Relaxed structures from a DFT study of CH3CH2CH3 adsorbed on Si-terminated MnP-type RhSi(011) (axes b < a < c)

They can include metastable forms and reference structures, such as a clean host or a free molecule. Learned potentials proposed many of the starting structures, and made any amorphous part.

A slab (C3H8Rh48Si48), relaxed in rev-vdW-DF2 with the first 48 atoms held:
107
Lattice="13.2151 0 0 -5.5688 11.9845 0 0 0 25" pbc="T T F"
Si 12.645 1.027 6
Si 5.431 1.414 6
Si 7.949 4.023 6
Si 0.735 4.41 6
Si 3.253 7.019 6
Si 9.255 7.406 6
Si -1.443 10.016 6
Si 4.559 10.403 6
Rh 10.353 0.718 6.726
Rh 1.421 2.201 6.726
Rh 5.657 3.714 6.726
Rh 9.94 5.197 6.726
Rh 0.961 6.71 6.726
Rh 5.244 8.194 6.726
Rh -3.735 9.707 6.726
Rh 0.548 11.19 6.726
Rh 3.475 0.243 6.992
Rh 7.711 1.756 6.992
Rh -1.221 3.239 6.992
Rh 3.015 4.752 6.992
Rh 7.298 6.235 6.992
Rh -1.681 7.748 6.992
Rh 2.602 9.231 6.992
Rh 6.838 10.744 6.992
Si 3.701 2.543 7.718
Si 9.702 2.93 7.718
Si -0.995 5.539 7.718
Si 5.006 5.926 7.718
Si 7.524 8.535 7.718
Si 0.31 8.922 7.718
Si 2.828 11.531 7.718
Si -4.386 11.918 7.718
Si 0.161 2.173 8.795
Si 6.162 2.559 8.795
Si 8.68 5.169 8.795
Si 1.466 5.556 8.795
Si 3.984 8.165 8.795
Si -3.23 8.552 8.795
Si -0.712 11.161 8.795
Si 5.289 11.548 8.795
Rh 6.848 0.35 9.521
Rh 11.084 1.863 9.521
Rh 2.152 3.346 9.521
Rh 6.388 4.859 9.521
Rh -2.544 6.343 9.521
Rh 1.692 7.856 9.521
Rh 5.975 9.339 9.521
Rh -3.004 10.852 9.521
Rh 4.222 1.394 9.729
Rh 8.442 2.921 9.729
Rh -0.474 4.392 9.731
Rh 3.747 5.915 9.733
Rh 8.046 7.388 9.732
Rh -0.951 8.912 9.731
Rh 3.35 10.384 9.73
Rh 7.568 11.908 9.731
Si 9.128 0.709 10.482
Si 1.928 1.086 10.482
Si 4.433 3.7 10.493
Si 10.448 4.081 10.485
Si -0.266 6.701 10.485
Si 5.753 7.077 10.483
Si 8.253 9.698 10.485
Si 1.056 10.072 10.482
Si 5.621 0.479 11.659
Si 11.712 0.807 11.663
Si 0.924 3.474 11.661
Si 7.015 3.804 11.662
Si 9.445 6.469 11.665
Si 2.32 6.796 11.663
Si 4.75 9.466 11.663
Si -2.376 9.794 11.663
Rh 3.32 0.182 12.262
Rh 7.72 1.592 12.259
Rh -1.375 3.178 12.268
Rh 3.023 4.586 12.273
Rh 7.144 6.174 12.27
Rh -1.674 7.584 12.268
Rh 2.448 9.168 12.265
Rh 6.846 10.581 12.268
Rh 0.721 1.179 12.504
Rh 5.026 2.653 12.53
Rh 9.241 4.176 12.508
Rh 0.326 5.648 12.509
Rh 4.545 7.176 12.505
Rh 8.847 8.646 12.508
Rh -0.151 10.17 12.503
Rh 4.152 11.641 12.507
Si 9.944 1.963 13.046
Si 2.711 2.358 13.041
Si 5.246 4.969 13.043
Si -1.978 5.353 13.046
Si 0.553 7.956 13.045
Si 6.543 8.351 13.045
Si -4.143 10.952 13.048
Si 1.849 11.344 13.033
H 5.485 2.034 14.681
H -0.677 11.836 15.701
H 6.658 0.069 15.765
C 5.542 1.935 15.793
H 7.648 2.467 15.864
H 6.555 3.86 16.011
C 5.696 0.461 16.14
H 4.577 2.316 16.171
C 6.69 2.804 16.293
H 5.689 0.307 17.231
H 6.775 2.756 17.39

A slab (C3H8Rh48Si48), relaxed in rev-vdW-DF2 with the first 48 atoms held:
107
Lattice="13.2151 0 0 -5.5688 11.9845 0 0 0 25" pbc="T T F"
Si 12.645 1.027 6
Si 5.431 1.414 6
Si 7.949 4.023 6
Si 0.735 4.41 6
Si 3.253 7.019 6
Si 9.255 7.406 6
Si -1.443 10.016 6
Si 4.559 10.403 6
Rh 10.353 0.718 6.726
Rh 1.421 2.201 6.726
Rh 5.657 3.714 6.726
Rh 9.94 5.197 6.726
Rh 0.961 6.71 6.726
Rh 5.244 8.194 6.726
Rh -3.735 9.707 6.726
Rh 0.548 11.19 6.726
Rh 3.475 0.243 6.992
Rh 7.711 1.756 6.992
Rh -1.221 3.239 6.992
Rh 3.015 4.752 6.992
Rh 7.298 6.235 6.992
Rh -1.681 7.748 6.992
Rh 2.602 9.231 6.992
Rh 6.838 10.744 6.992
Si 3.701 2.543 7.718
Si 9.702 2.93 7.718
Si -0.995 5.539 7.718
Si 5.006 5.926 7.718
Si 7.524 8.535 7.718
Si 0.31 8.922 7.718
Si 2.828 11.531 7.718
Si -4.386 11.918 7.718
Si 0.161 2.173 8.795
Si 6.162 2.559 8.795
Si 8.68 5.169 8.795
Si 1.466 5.556 8.795
Si 3.984 8.165 8.795
Si -3.23 8.552 8.795
Si -0.712 11.161 8.795
Si 5.289 11.548 8.795
Rh 6.848 0.35 9.521
Rh 11.084 1.863 9.521
Rh 2.152 3.346 9.521
Rh 6.388 4.859 9.521
Rh -2.544 6.343 9.521
Rh 1.692 7.856 9.521
Rh 5.975 9.339 9.521
Rh -3.004 10.852 9.521
Rh 4.223 1.396 9.73
Rh 8.441 2.92 9.731
Rh -0.474 4.391 9.73
Rh 3.746 5.917 9.729
Rh 8.045 7.388 9.731
Rh -0.949 8.911 9.733
Rh 3.35 10.384 9.731
Rh 7.569 11.908 9.731
Si 9.126 0.709 10.485
Si 1.929 1.084 10.482
Si 4.432 3.705 10.481
Si 10.447 4.082 10.483
Si -0.264 6.696 10.493
Si 5.752 7.077 10.485
Si 8.253 9.697 10.485
Si 1.057 10.073 10.484
Si 5.623 0.478 11.663
Si 11.712 0.806 11.663
Si 0.925 3.475 11.66
Si 7.017 3.803 11.663
Si 9.444 6.471 11.661
Si 2.32 6.8 11.662
Si 4.75 9.466 11.665
Si -2.376 9.792 11.664
Rh 3.321 0.18 12.265
Rh 7.719 1.593 12.268
Rh -1.375 3.178 12.264
Rh 3.026 4.588 12.256
Rh 7.144 6.174 12.268
Rh -1.673 7.582 12.273
Rh 2.449 9.171 12.27
Rh 6.846 10.581 12.268
Rh 0.723 1.182 12.505
Rh 5.025 2.652 12.506
Rh 9.241 4.176 12.505
Rh 0.33 5.649 12.529
Rh 4.545 7.173 12.508
Rh 8.846 8.645 12.509
Rh -0.15 10.172 12.505
Rh 4.152 11.642 12.508
Si 9.946 1.964 13.048
Si 2.723 2.356 13.033
Si 5.249 4.959 13.045
Si -1.984 5.355 13.043
Si 0.55 7.966 13.042
Si 6.542 8.35 13.046
Si -4.143 10.952 13.046
Si 1.847 11.347 13.045
H 0.825 5.057 14.703
H 0.469 2.858 15.799
H 2.214 3.225 15.764
C 0.945 4.99 15.812
H 2.998 5.702 15.762
H 1.799 6.998 15.95
C 1.242 3.543 16.181
H -0.028 5.297 16.231
C 2.039 5.963 16.237
H 1.303 3.416 17.274
H 2.186 5.942 17.328

A slab (C3H8Rh48Si48), relaxed in rev-vdW-DF2 with the first 48 atoms held:
107
Lattice="13.2151 0 0 -5.5688 11.9845 0 0 0 25" pbc="T T F"
Si 12.645 1.027 6
Si 5.431 1.414 6
Si 7.949 4.023 6
Si 0.735 4.41 6
Si 3.253 7.019 6
Si 9.255 7.406 6
Si -1.443 10.016 6
Si 4.559 10.403 6
Rh 10.353 0.718 6.726
Rh 1.421 2.201 6.726
Rh 5.657 3.714 6.726
Rh 9.94 5.197 6.726
Rh 0.961 6.71 6.726
Rh 5.244 8.194 6.726
Rh -3.735 9.707 6.726
Rh 0.548 11.19 6.726
Rh 3.475 0.243 6.992
Rh 7.711 1.756 6.992
Rh -1.221 3.239 6.992
Rh 3.015 4.752 6.992
Rh 7.298 6.235 6.992
Rh -1.681 7.748 6.992
Rh 2.602 9.231 6.992
Rh 6.838 10.744 6.992
Si 3.701 2.543 7.718
Si 9.702 2.93 7.718
Si -0.995 5.539 7.718
Si 5.006 5.926 7.718
Si 7.524 8.535 7.718
Si 0.31 8.922 7.718
Si 2.828 11.531 7.718
Si -4.386 11.918 7.718
Si 0.161 2.173 8.795
Si 6.162 2.559 8.795
Si 8.68 5.169 8.795
Si 1.466 5.556 8.795
Si 3.984 8.165 8.795
Si -3.23 8.552 8.795
Si -0.712 11.161 8.795
Si 5.289 11.548 8.795
Rh 6.848 0.35 9.521
Rh 11.084 1.863 9.521
Rh 2.152 3.346 9.521
Rh 6.388 4.859 9.521
Rh -2.544 6.343 9.521
Rh 1.692 7.856 9.521
Rh 5.975 9.339 9.521
Rh -3.004 10.852 9.521
Rh 4.222 1.396 9.731
Rh 8.443 2.918 9.732
Rh -0.473 4.392 9.732
Rh 3.745 5.915 9.731
Rh 8.046 7.388 9.73
Rh -0.951 8.912 9.731
Rh 3.349 10.383 9.729
Rh 7.569 11.909 9.73
Si 9.129 0.704 10.493
Si 1.929 1.085 10.485
Si 4.43 3.704 10.486
Si 10.449 4.081 10.484
Si -0.266 6.701 10.485
Si 5.752 7.076 10.481
Si 8.254 9.698 10.483
Si 1.055 10.073 10.48
Si 5.62 0.48 11.661
Si 11.712 0.808 11.663
Si 0.927 3.473 11.665
Si 7.016 3.8 11.663
Si 9.446 6.47 11.664
Si 2.32 6.797 11.663
Si 4.749 9.468 11.661
Si -2.376 9.795 11.663
Rh 3.321 0.181 12.268
Rh 7.72 1.591 12.271
Rh -1.374 3.178 12.269
Rh 3.022 4.588 12.269
Rh 7.144 6.172 12.265
Rh -1.673 7.585 12.268
Rh 2.448 9.168 12.259
Rh 6.848 10.581 12.262
Rh 0.723 1.18 12.507
Rh 5.023 2.653 12.51
Rh 9.242 4.179 12.505
Rh 0.328 5.649 12.508
Rh 4.546 7.173 12.502
Rh 8.848 8.645 12.507
Rh -0.151 10.167 12.503
Rh 4.154 11.641 12.53
Si 9.943 1.971 13.046
Si 2.719 2.357 13.046
Si 5.25 4.96 13.046
Si -1.976 5.354 13.045
Si 0.554 7.956 13.048
Si 6.546 8.348 13.031
Si -4.143 10.952 13.047
Si 1.84 11.346 13.033
H 4.521 11.039 14.836
H 4.129 8.661 15.521
H 5.834 9.112 15.784
H 2.275 10.473 15.887
C 4.431 10.78 15.918
C 4.799 9.314 16.106
H 8.326 0.172 16.222
C 3.021 11.103 16.401
H 5.164 11.428 16.428
H 4.72 9.016 17.164
H 2.919 10.909 17.48

A slab (C3H8Rh48Si48), relaxed in rev-vdW-DF2 with the first 48 atoms held:
107
Lattice="13.2151 0 0 -5.5688 11.9845 0 0 0 25" pbc="T T F"
Si 12.645 1.027 6
Si 5.431 1.414 6
Si 7.949 4.023 6
Si 0.735 4.41 6
Si 3.253 7.019 6
Si 9.255 7.406 6
Si -1.443 10.016 6
Si 4.559 10.403 6
Rh 10.353 0.718 6.726
Rh 1.421 2.201 6.726
Rh 5.657 3.714 6.726
Rh 9.94 5.197 6.726
Rh 0.961 6.71 6.726
Rh 5.244 8.194 6.726
Rh -3.735 9.707 6.726
Rh 0.548 11.19 6.726
Rh 3.475 0.243 6.992
Rh 7.711 1.756 6.992
Rh -1.221 3.239 6.992
Rh 3.015 4.752 6.992
Rh 7.298 6.235 6.992
Rh -1.681 7.748 6.992
Rh 2.602 9.231 6.992
Rh 6.838 10.744 6.992
Si 3.701 2.543 7.718
Si 9.702 2.93 7.718
Si -0.995 5.539 7.718
Si 5.006 5.926 7.718
Si 7.524 8.535 7.718
Si 0.31 8.922 7.718
Si 2.828 11.531 7.718
Si -4.386 11.918 7.718
Si 0.161 2.173 8.795
Si 6.162 2.559 8.795
Si 8.68 5.169 8.795
Si 1.466 5.556 8.795
Si 3.984 8.165 8.795
Si -3.23 8.552 8.795
Si -0.712 11.161 8.795
Si 5.289 11.548 8.795
Rh 6.848 0.35 9.521
Rh 11.084 1.863 9.521
Rh 2.152 3.346 9.521
Rh 6.388 4.859 9.521
Rh -2.544 6.343 9.521
Rh 1.692 7.856 9.521
Rh 5.975 9.339 9.521
Rh -3.004 10.852 9.521
Rh 4.223 1.395 9.731
Rh 8.442 2.919 9.731
Rh -0.473 4.391 9.731
Rh 3.745 5.915 9.729
Rh 8.045 7.388 9.732
Rh -0.95 8.912 9.73
Rh 3.351 10.385 9.73
Rh 7.569 11.908 9.732
Si 9.127 0.709 10.485
Si 1.93 1.084 10.485
Si 4.431 3.704 10.48
Si 10.448 4.08 10.486
Si -0.266 6.701 10.481
Si 5.747 7.077 10.493
Si 8.253 9.697 10.484
Si 1.057 10.074 10.483
Si 5.625 0.475 11.663
Si 11.715 0.806 11.665
Si 0.927 3.47 11.663
Si 7.022 3.8 11.661
Si 9.445 6.466 11.663
Si 2.326 6.798 11.661
Si 4.753 9.464 11.663
Si -2.372 9.795 11.664
Rh 3.324 0.181 12.268
Rh 7.72 1.59 12.268
Rh -1.372 3.176 12.268
Rh 3.024 4.585 12.26
Rh 7.145 6.173 12.271
Rh -1.673 7.582 12.265
Rh 2.451 9.171 12.262
Rh 6.848 10.579 12.269
Rh 0.725 1.18 12.508
Rh 5.024 2.65 12.503
Rh 9.244 4.175 12.51
Rh 0.33 5.647 12.502
Rh 4.547 7.175 12.53
Rh 8.851 8.644 12.505
Rh -0.148 10.169 12.507
Rh 4.153 11.639 12.507
Si 9.947 1.961 13.046
Si 2.722 2.357 13.048
Si 5.254 4.952 13.034
Si -1.974 5.353 13.046
Si 0.552 7.956 13.032
Si 6.554 8.349 13.045
Si -4.14 10.951 13.044
Si 1.85 11.344 13.047
H 3.852 7.269 14.818
H 1.932 5.828 15.535
H 1.539 7.55 15.768
H 4.406 5.039 15.908
C 3.669 7.088 15.905
C 2.201 6.734 16.104
H 5.669 6.258 16.219
C 4.614 6.002 16.405
H 3.901 8.049 16.395
H 1.978 6.545 17.166
H 4.492 5.84 17.487

A slab (C3H8Rh48Si48), relaxed in rev-vdW-DF2 with the first 48 atoms held:
107
Lattice="13.2151 0 0 -5.5688 11.9845 0 0 0 25" pbc="T T F"
Si 12.645 1.027 6
Si 5.431 1.414 6
Si 7.949 4.023 6
Si 0.735 4.41 6
Si 3.253 7.019 6
Si 9.255 7.406 6
Si -1.443 10.016 6
Si 4.559 10.403 6
Rh 10.353 0.718 6.726
Rh 1.421 2.201 6.726
Rh 5.657 3.714 6.726
Rh 9.94 5.197 6.726
Rh 0.961 6.71 6.726
Rh 5.244 8.194 6.726
Rh -3.735 9.707 6.726
Rh 0.548 11.19 6.726
Rh 3.475 0.243 6.992
Rh 7.711 1.756 6.992
Rh -1.221 3.239 6.992
Rh 3.015 4.752 6.992
Rh 7.298 6.235 6.992
Rh -1.681 7.748 6.992
Rh 2.602 9.231 6.992
Rh 6.838 10.744 6.992
Si 3.701 2.543 7.718
Si 9.702 2.93 7.718
Si -0.995 5.539 7.718
Si 5.006 5.926 7.718
Si 7.524 8.535 7.718
Si 0.31 8.922 7.718
Si 2.828 11.531 7.718
Si -4.386 11.918 7.718
Si 0.161 2.173 8.795
Si 6.162 2.559 8.795
Si 8.68 5.169 8.795
Si 1.466 5.556 8.795
Si 3.984 8.165 8.795
Si -3.23 8.552 8.795
Si -0.712 11.161 8.795
Si 5.289 11.548 8.795
Rh 6.848 0.35 9.521
Rh 11.084 1.863 9.521
Rh 2.152 3.346 9.521
Rh 6.388 4.859 9.521
Rh -2.544 6.343 9.521
Rh 1.692 7.856 9.521
Rh 5.975 9.339 9.521
Rh -3.004 10.852 9.521
Rh 4.222 1.396 9.731
Rh 8.443 2.918 9.733
Rh -0.473 4.392 9.732
Rh 3.745 5.916 9.731
Rh 8.046 7.388 9.73
Rh -0.951 8.912 9.731
Rh 3.349 10.383 9.73
Rh 7.569 11.909 9.729
Si 9.128 0.704 10.493
Si 1.929 1.085 10.485
Si 4.43 3.705 10.485
Si 10.449 4.081 10.484
Si -0.266 6.702 10.485
Si 5.752 7.076 10.482
Si 8.256 9.698 10.481
Si 1.055 10.074 10.483
Si 5.621 0.478 11.661
Si 11.712 0.808 11.662
Si 0.927 3.474 11.665
Si 7.016 3.8 11.664
Si 9.447 6.47 11.663
Si 2.32 6.799 11.663
Si 4.748 9.468 11.66
Si -2.375 9.796 11.663
Rh 3.321 0.182 12.268
Rh 7.719 1.59 12.273
Rh -1.374 3.179 12.27
Rh 3.022 4.589 12.268
Rh 7.144 6.172 12.265
Rh -1.673 7.585 12.269
Rh 2.448 9.171 12.264
Rh 6.848 10.58 12.257
Rh 0.722 1.18 12.508
Rh 5.023 2.652 12.509
Rh 9.241 4.18 12.505
Rh 0.328 5.65 12.508
Rh 4.545 7.174 12.504
Rh 8.848 8.645 12.507
Rh -0.151 10.168 12.505
Rh 4.154 11.642 12.53
Si 9.942 1.974 13.042
Si 2.719 2.357 13.046
Si 5.249 4.96 13.046
Si -1.976 5.355 13.045
Si 0.554 7.956 13.048
Si 6.546 8.348 13.033
Si -4.143 10.951 13.045
Si 1.839 11.347 13.043
H 4.656 11.052 14.694
H 4.156 8.87 15.766
H 5.918 9.133 15.762
C 4.756 10.97 15.805
H 6.849 11.556 15.793
H 11.296 0.938 15.965
C 4.96 9.505 16.167
H 3.796 11.332 16.212
C 5.899 11.873 16.253
H 4.997 9.367 17.259
H 6.025 11.841 17.346
